Relaxed structures: Fm-3m CaS(100) on Pnma LaScO3(001)

6 cells of CaS(100) on 2 of LaScO3(001), with [011] along [010]; the film is strained by +0.5% and −4.0% in the plane and +0.8% along its normal. The learned potential PET-MAD placed the film on the substrate, for up to three pairs of terminations. DFT then relaxed up to 6 Å on each side of the interface, with the rest of the substrate held and the rest of the film rigid, and the same atoms of each slab alone.

The interface (42 Ca, 28 La, 84 O, 42 S and 28 Sc atoms), relaxed in r2SCAN+rVV10:
224
Lattice="0 8.0829 0 -11.5723 0 0 0 0 51.84" pbc="T T F"
O -9.545 0.126 6.77
O -3.759 0.126 6.77
O -9.547 3.919 6.766
O -3.761 3.919 6.766
O -11.462 6.065 7.21
O -5.676 6.065 7.21
La -8.811 6.067 7.509
La -3.025 6.067 7.509
La -8.523 2.028 7.583
La -2.736 2.028 7.583
Sc -11.372 4.091 7.667
Sc -5.586 4.091 7.667
Sc -11.371 8.038 7.668
Sc -5.585 8.038 7.668
O -6.038 2.023 7.809
O -0.251 2.023 7.809
O -7.451 4.442 8.775
O -1.665 4.442 8.775
O -7.448 7.679 8.778
O -1.662 7.679 8.778
O -10.45 4.363 9.402
O -4.664 4.363 9.402
O -10.447 7.756 9.399
O -4.661 7.756 9.399
O -8.9 2.022 9.879
O -3.114 2.022 9.879
Sc -8.655 4.045 10.438
Sc -2.869 4.045 10.438
La -6.064 6.062 10.353
La -0.278 6.062 10.353
Sc -8.655 8.081 10.438
Sc -2.868 8.081 10.438
La -11.32 2.023 10.503
La -5.534 2.023 10.503
O -8.474 6.063 10.998
O -2.688 6.063 10.998
O -6.979 0.462 11.612
O -1.192 0.462 11.612
O -6.979 3.58 11.612
O -1.193 3.58 11.612
O -9.86 0.427 12.113
O -4.073 0.427 12.113
O -9.86 3.614 12.113
O -4.073 3.614 12.113
O -11.384 6.062 12.705
O -5.598 6.062 12.705
La -8.425 2.021 13.207
La -2.639 2.021 13.207
Sc -5.786 0 13.269
Sc 0 0 13.269
Sc -5.786 4.041 13.269
Sc 0 4.041 13.269
La -8.933 6.062 13.332
La -3.147 6.062 13.332
O -5.974 2.021 13.834
O -0.188 2.021 13.834
O -7.499 4.469 14.426
O -1.713 4.469 14.426
O -7.499 7.655 14.426
O -1.713 7.655 14.426
O -10.392 4.469 14.949
O -4.606 4.469 14.949
O -10.392 7.655 14.949
O -4.606 7.655 14.949
O -8.867 2.021 15.542
O -3.081 2.021 15.542
La -6.04 6.062 16.044
La -0.254 6.062 16.044
Sc -8.679 0 16.106
Sc -2.893 0 16.106
Sc -8.679 4.041 16.106
Sc -2.893 4.041 16.106
La -11.319 2.021 16.168
La -5.532 2.021 16.168
O -8.491 6.062 16.67
O -2.705 6.062 16.67
O -6.966 0.427 17.262
O -1.18 0.427 17.262
O -6.966 3.614 17.262
O -1.18 3.614 17.262
O -9.86 0.427 17.785
O -4.073 0.427 17.785
O -9.86 3.614 17.785
O -4.073 3.614 17.785
O -11.384 6.062 18.378
O -5.598 6.062 18.378
Sc -5.786 0 18.942
Sc 0 0 18.942
La -8.425 2.021 18.88
La -2.639 2.021 18.88
Sc -5.786 4.041 18.942
Sc 0 4.041 18.942
La -8.933 6.062 19.004
La -3.147 6.062 19.004
O -5.974 2.021 19.506
O -0.188 2.021 19.506
O -7.499 4.469 20.099
O -1.713 4.469 20.099
O -7.499 7.655 20.099
O -1.713 7.655 20.099
O -10.368 4.447 20.619
O -4.57 4.433 20.594
O -10.368 7.677 20.619
O -4.57 7.691 20.595
O -8.89 2.02 21.31
O -2.999 2.02 21.271
La -6.06 6.062 21.639
La -0.237 6.061 21.713
La -5.477 2.02 21.843
Sc -8.696 4.047 21.813
Sc -2.877 4.051 21.77
Sc -8.696 8.076 21.813
Sc -2.877 8.073 21.77
La -11.32 2.02 21.886
O -2.718 6.062 22.294
O -8.535 6.061 22.351
O -6.835 0.218 22.708
O -6.835 3.822 22.708
O -1.016 0.155 22.757
O -1.016 3.885 22.757
O -3.984 0.373 23.502
O -3.984 3.667 23.503
O -9.775 0.33 23.653
O -9.775 3.709 23.652
O -5.517 6.061 24.064
Sc -5.844 0.002 24.393
Sc -5.845 4.038 24.393
O -11.3 6.061 24.377
Sc -0.174 0.013 24.524
Sc -0.174 4.026 24.524
O -5.995 2.02 24.581
La -3.069 6.061 24.609
O -0.302 2.02 24.668
La -8.763 6.061 24.695
La -8.388 2.019 24.807
La -2.797 2.019 24.856
O -7.478 4.217 25.568
O -1.994 4.189 25.569
O -7.477 7.904 25.568
O -1.994 7.933 25.569
S -4.61 6.06 27.49
S -4.542 2.018 27.58
Ca -6.678 4.079 27.713
Ca -6.678 8.04 27.714
Ca -2.574 4.091 27.826
Ca -2.574 8.028 27.826
S -8.587 2.018 27.868
S -0.735 2.018 28.017
S -8.631 6.06 27.977
S -0.674 6.059 28.061
Ca -10.457 0.007 28.204
Ca -10.457 4.029 28.204
Ca -4.624 2.018 30.628
S -6.55 4.038 30.674
S -2.731 4.05 30.744
Ca -4.638 6.06 30.678
S -6.55 8.081 30.674
S -2.731 8.07 30.744
Ca -8.458 2.018 30.783
Ca -0.819 2.018 30.807
Ca -8.472 6.06 30.787
Ca -0.799 6.06 30.822
S -10.41 0.013 30.88
S -10.41 4.024 30.88
S -8.492 2.018 33.622
S -4.635 2.018 33.622
S -0.778 2.018 33.622
Ca -10.421 4.039 33.622
Ca -6.564 4.039 33.622
Ca -2.706 4.039 33.622
S -8.492 6.06 33.622
S -4.635 6.06 33.622
S -0.778 6.06 33.622
Ca -10.421 8.08 33.622
Ca -6.564 8.08 33.622
Ca -2.706 8.08 33.622
Ca -8.492 2.018 36.486
Ca -4.635 2.018 36.486
Ca -0.778 2.018 36.486
S -10.421 4.039 36.486
S -6.564 4.039 36.486
S -2.706 4.039 36.486
Ca -8.492 6.06 36.486
Ca -4.635 6.06 36.486
Ca -0.778 6.06 36.486
S -10.421 8.08 36.486
S -6.564 8.08 36.486
S -2.706 8.08 36.486
S -8.492 2.018 39.351
S -4.635 2.018 39.351
S -0.778 2.018 39.351
Ca -10.421 4.039 39.351
Ca -6.564 4.039 39.351
Ca -2.706 4.039 39.351
S -8.492 6.06 39.351
S -4.635 6.06 39.351
S -0.778 6.06 39.351
Ca -10.421 8.08 39.351
Ca -6.564 8.08 39.351
Ca -2.706 8.08 39.351
Ca -8.487 2.019 42.221
Ca -4.63 2.019 42.221
Ca -0.772 2.019 42.221
S -10.418 4.04 42.19
S -6.56 4.04 42.19
S -2.703 4.04 42.19
Ca -8.487 6.061 42.221
Ca -4.63 6.061 42.221
Ca -0.772 6.061 42.221
S -10.418 8.081 42.19
S -6.56 8.081 42.19
S -2.703 8.081 42.19
Ca -10.417 4.037 45
Ca -6.56 4.037 45
Ca -2.703 4.037 45
Ca -10.417 8.079 45
Ca -6.56 8.079 45
Ca -2.703 8.079 45
S -8.489 2.017 45.085
S -4.631 2.017 45.085
S -0.774 2.017 45.085
S -8.489 6.059 45.085
S -4.631 6.059 45.085
S -0.774 6.059 45.085

The strained slab of Fm-3m CaS(100) alone (42 Ca and 42 S atoms), relaxed in r2SCAN+rVV10:
84
Lattice="0 8.0829 0 -11.5723 0 0 0 0 30.24" pbc="T T F"
S -8.496 2.018 6.522
S -4.638 2.018 6.522
S -0.781 2.018 6.522
S -8.496 6.059 6.522
S -4.638 6.059 6.522
S -0.781 6.059 6.522
Ca -10.425 4.038 6.617
Ca -6.567 4.038 6.617
Ca -2.71 4.038 6.617
Ca -10.425 8.08 6.617
Ca -6.567 8.08 6.617
Ca -2.71 8.08 6.617
Ca -8.497 2.019 9.389
Ca -4.64 2.019 9.389
Ca -0.782 2.019 9.389
S -10.426 4.039 9.411
S -6.568 4.039 9.411
S -2.711 4.039 9.411
Ca -8.497 6.06 9.389
Ca -4.64 6.06 9.389
Ca -0.782 6.06 9.389
S -10.426 8.081 9.411
S -6.568 8.081 9.411
S -2.711 8.081 9.411
Ca -10.426 -0.001 12.254
Ca -6.569 -0.001 12.254
Ca -2.711 -0.001 12.254
S -8.497 2.02 12.254
S -4.64 2.02 12.254
S -0.783 2.02 12.254
Ca -10.426 4.041 12.254
Ca -6.569 4.041 12.254
Ca -2.711 4.041 12.254
S -8.497 6.061 12.254
S -4.64 6.061 12.254
S -0.783 6.061 12.254
S -10.426 -0.001 15.118
S -6.569 -0.001 15.118
S -2.711 -0.001 15.118
Ca -8.497 2.02 15.118
Ca -4.64 2.02 15.118
Ca -0.783 2.02 15.118
S -10.426 4.041 15.118
S -6.569 4.041 15.118
S -2.711 4.041 15.118
Ca -8.497 6.061 15.118
Ca -4.64 6.061 15.118
Ca -0.783 6.061 15.118
Ca -10.426 -0.001 17.982
Ca -6.569 -0.001 17.982
Ca -2.711 -0.001 17.982
S -8.497 2.02 17.982
S -4.64 2.02 17.982
S -0.783 2.02 17.982
Ca -10.426 4.041 17.982
Ca -6.569 4.041 17.982
Ca -2.711 4.041 17.982
S -8.497 6.061 17.982
S -4.64 6.061 17.982
S -0.783 6.061 17.982
S -10.423 0 20.821
S -6.565 0 20.821
S -2.708 0 20.821
S -10.423 4.041 20.821
S -6.565 4.041 20.821
S -2.708 4.041 20.821
Ca -8.492 2.021 20.852
Ca -4.635 2.021 20.852
Ca -0.777 2.021 20.852
Ca -8.492 6.062 20.852
Ca -4.635 6.062 20.852
Ca -0.777 6.062 20.852
Ca -10.422 4.039 23.631
Ca -6.565 4.039 23.631
Ca -2.708 4.039 23.631
Ca -10.422 8.08 23.631
Ca -6.565 8.08 23.631
Ca -2.708 8.08 23.631
S -8.494 2.019 23.717
S -4.636 2.019 23.717
S -0.779 2.019 23.717
S -8.494 6.06 23.717
S -4.636 6.06 23.717
S -0.779 6.06 23.717

The interface (42 Ca, 28 La, 84 O, 42 S and 28 Sc atoms), relaxed in r2SCAN+rVV10:
224
Lattice="0 8.0829 0 -11.5723 0 0 0 0 51.84" pbc="T T F"
O -7.937 0.083 6.689
O -2.151 0.083 6.689
O -9.595 3.937 6.757
O -3.809 3.937 6.757
O -11.326 6.12 7.199
O -5.54 6.12 7.199
La -8.536 2.162 7.648
La -2.749 2.162 7.648
La -8.882 6.165 7.6
La -3.096 6.165 7.6
Sc -6.123 8.001 7.647
Sc -0.337 8.001 7.647
Sc -11.382 4.121 7.675
Sc -5.595 4.121 7.675
O -5.979 2.027 7.929
O -0.193 2.027 7.929
O -7.498 4.418 8.723
O -1.712 4.418 8.723
O -7.289 7.495 9.132
O -1.502 7.495 9.132
O -10.257 7.734 9.173
O -4.471 7.734 9.173
O -10.463 4.314 9.431
O -4.676 4.314 9.431
O -8.846 2.021 9.959
O -3.06 2.021 9.959
La -5.962 6.052 10.434
La -0.176 6.052 10.434
La -11.323 2.026 10.512
La -5.537 2.026 10.512
Sc -8.645 4.052 10.496
Sc -2.858 4.052 10.496
Sc -8.673 8.072 10.518
Sc -2.887 8.072 10.518
O -8.525 6.041 11.079
O -2.739 6.041 11.079
O -6.945 3.619 11.626
O -1.159 3.619 11.626
O -6.984 0.496 11.707
O -1.198 0.496 11.707
O -9.86 0.427 12.169
O -4.073 0.427 12.169
O -9.86 3.614 12.169
O -4.073 3.614 12.169
O -11.384 6.062 12.762
O -5.598 6.062 12.762
Sc -5.786 0 13.326
Sc 0 0 13.326
La -8.425 2.021 13.264
La -2.639 2.021 13.264
Sc -5.786 4.041 13.326
Sc 0 4.041 13.326
La -8.933 6.062 13.388
La -3.147 6.062 13.388
O -5.974 2.021 13.89
O -0.188 2.021 13.89
O -7.499 4.469 14.483
O -1.713 4.469 14.483
O -7.499 7.655 14.483
O -1.713 7.655 14.483
O -10.392 4.469 15.005
O -4.606 4.469 15.005
O -10.392 7.655 15.005
O -4.606 7.655 15.005
O -8.867 2.021 15.598
O -3.081 2.021 15.598
La -6.04 6.062 16.1
La -0.254 6.062 16.1
Sc -8.679 0 16.162
Sc -2.893 0 16.162
La -11.319 2.021 16.224
La -5.532 2.021 16.224
Sc -8.679 4.041 16.162
Sc -2.893 4.041 16.162
O -8.491 6.062 16.726
O -2.705 6.062 16.726
O -6.966 0.427 17.319
O -1.18 0.427 17.319
O -6.966 3.614 17.319
O -1.18 3.614 17.319
O -9.86 0.427 17.842
O -4.073 0.427 17.842
O -9.86 3.614 17.842
O -4.073 3.614 17.842
O -11.384 6.062 18.434
O -5.598 6.062 18.434
La -8.425 2.021 18.936
La -2.639 2.021 18.936
Sc -5.786 0 18.998
Sc 0 0 18.998
Sc -5.786 4.041 18.998
Sc 0 4.041 18.998
La -8.933 6.062 19.061
La -3.147 6.062 19.061
O -5.974 2.021 19.562
O -0.188 2.021 19.562
O -7.499 4.469 20.155
O -1.713 4.469 20.155
O -7.499 7.655 20.155
O -1.713 7.655 20.155
O -10.384 7.627 20.629
O -4.589 7.63 20.639
O -10.409 4.447 20.691
O -4.626 4.421 20.731
O -8.798 2.042 21.263
O -2.984 2.05 21.304
Sc -8.684 0.006 21.784
Sc -2.877 0 21.831
Sc -8.717 4.039 21.813
La -6.048 6.068 21.798
La -0.249 6.075 21.825
La -11.41 2.013 21.881
La -5.585 2.017 21.896
Sc -2.904 4.052 21.857
O -8.562 6.063 22.364
O -2.764 6.058 22.413
O -6.893 3.798 22.884
O -1.085 3.796 22.89
O -1.209 0.194 23.111
O -7.043 0.286 23.064
O -10.016 0.6 23.212
O -4.207 0.584 23.238
O -9.842 3.624 23.583
O -3.992 3.763 23.773
O -11.3 6.057 24.305
O -5.645 6.059 24.288
Sc -11.23 0.067 24.606
Sc -5.53 0.063 24.589
Sc -0.094 3.948 24.591
Sc -5.979 4.011 24.616
La -8.432 1.954 24.676
La -8.794 5.956 24.705
La -3.021 5.932 24.775
O -5.973 2.016 24.878
La -2.757 1.974 24.876
O -0.351 1.904 25.012
O -7.82 4.096 25.63
O -9.239 8.053 25.649
O -1.766 4.204 25.672
O -3.867 7.999 25.744
S -10.552 6.03 27.811
Ca -8.663 0.02 27.92
Ca -8.477 4.052 27.925
Ca -0.957 4.076 27.909
S -6.606 6.133 27.863
Ca -4.651 0.021 27.95
S -6.642 1.996 28.032
S -10.507 2.109 27.974
S -2.814 2.062 27.991
S -2.805 6.081 28.071
Ca -0.853 0.055 28.185
Ca -4.758 4.058 28.252
S -8.621 0.012 30.836
Ca -6.682 2.01 30.844
Ca -10.49 2.092 30.818
S -8.556 4.091 30.835
Ca -10.506 6.052 30.806
Ca -6.667 6.134 30.819
S -4.712 0.033 30.872
S -0.852 0.034 30.88
Ca -2.798 2.052 30.881
S -4.744 4.071 30.921
S -0.882 4.07 30.854
Ca -2.796 6.093 30.884
Ca -8.585 0.031 33.708
Ca -4.728 0.031 33.708
Ca -0.87 0.031 33.708
S -10.514 2.052 33.708
S -6.656 2.052 33.708
S -2.799 2.052 33.708
Ca -8.585 4.072 33.708
Ca -4.728 4.072 33.708
Ca -0.87 4.072 33.708
S -10.514 6.093 33.708
S -6.656 6.093 33.708
S -2.799 6.093 33.708
S -8.585 0.031 36.572
S -4.728 0.031 36.572
S -0.87 0.031 36.572
Ca -10.514 2.052 36.572
Ca -6.656 2.052 36.572
Ca -2.799 2.052 36.572
S -8.585 4.072 36.572
S -4.728 4.072 36.572
S -0.87 4.072 36.572
Ca -10.514 6.093 36.572
Ca -6.656 6.093 36.572
Ca -2.799 6.093 36.572
Ca -8.585 0.031 39.436
Ca -4.728 0.031 39.436
Ca -0.87 0.031 39.436
S -10.514 2.052 39.436
S -6.656 2.052 39.436
S -2.799 2.052 39.436
Ca -8.585 4.072 39.436
Ca -4.728 4.072 39.436
Ca -0.87 4.072 39.436
S -10.514 6.093 39.436
S -6.656 6.093 39.436
S -2.799 6.093 39.436
S -8.582 0.031 42.275
S -4.724 0.031 42.275
S -0.867 0.031 42.275
Ca -10.508 2.053 42.306
Ca -6.651 2.053 42.306
Ca -2.794 2.053 42.306
S -8.582 4.073 42.275
S -4.724 4.073 42.275
S -0.867 4.073 42.275
Ca -10.508 6.094 42.306
Ca -6.651 6.094 42.306
Ca -2.794 6.094 42.306
Ca -8.581 0.029 45.086
Ca -4.724 0.029 45.086
Ca -0.866 0.029 45.086
Ca -8.581 4.071 45.086
Ca -4.724 4.071 45.086
Ca -0.866 4.071 45.086
S -10.51 2.05 45.171
S -6.653 2.05 45.171
S -2.795 2.05 45.171
S -10.51 6.092 45.171
S -6.653 6.092 45.171
S -2.795 6.092 45.171
